Relaxed point defects in HfTi2N3 (Pnma)

Each is one defect in a periodic cell, named by the atoms that it adds and removes. Nearby atoms may have rearranged, and its site needn't be the most stable one. Unless it was free, the lattice is the bulk crystal's, which may come from another functional.

One interstitial H atom (HHf8N24Ti16), relaxed in r2SCAN with the lattice free:
49
Lattice="12.3603 0.012 0.0064 -18.5362 4.339 -0.0083 -18.5356 -0.0152 9.2219" pbc="T T T"
H -3.772 2.217 0.735
Hf -5.358 1.099 0.775
Ti -2.374 1.121 0.761
Hf 0.796 1.097 0.78
Ti 3.842 1.094 0.763
N -11.542 3.27 0.769
N -8.533 3.273 0.783
N -5.494 3.309 0.788
N -14.559 3.354 0.808
Ti -16.193 3.226 2.2
N -6.932 1.098 2.29
N -0.778 1.098 2.29
N 2.324 1.085 2.307
Ti -10.026 3.264 2.273
N -3.885 1.013 2.404
Ti -13.092 3.266 2.353
Ti -6.938 3.27 2.357
Ti -11.616 1.073 3.841
Hf -8.466 1.074 3.819
Hf -2.282 1.086 3.836
N -20.832 3.242 3.827
N -17.776 3.246 3.796
N -14.658 3.25 3.81
N -11.602 3.248 3.824
Ti -5.442 1.084 3.856
N -13.108 1.072 5.396
N -10.06 1.075 5.38
N -6.931 1.078 5.401
N -3.882 1.081 5.395
Hf -22.43 3.239 5.386
Ti -19.282 3.24 5.367
Hf -16.25 3.247 5.375
Ti -13.102 3.249 5.376
Ti -17.777 1.068 6.865
Ti -11.602 1.078 6.856
Ti -8.499 1.079 6.941
N -27.04 3.234 6.884
N -23.939 3.242 6.929
N -20.863 3.246 6.912
N -17.767 3.241 6.904
Ti -14.68 1.073 6.95
N -10.036 1.001 8.319
N -19.339 1.082 8.439
N -16.196 1.067 8.428
N -13.136 1.09 8.443
Ti -28.55 3.238 8.421
Hf -25.528 3.255 8.426
Hf -19.321 3.26 8.427
Ti -22.36 3.235 8.489
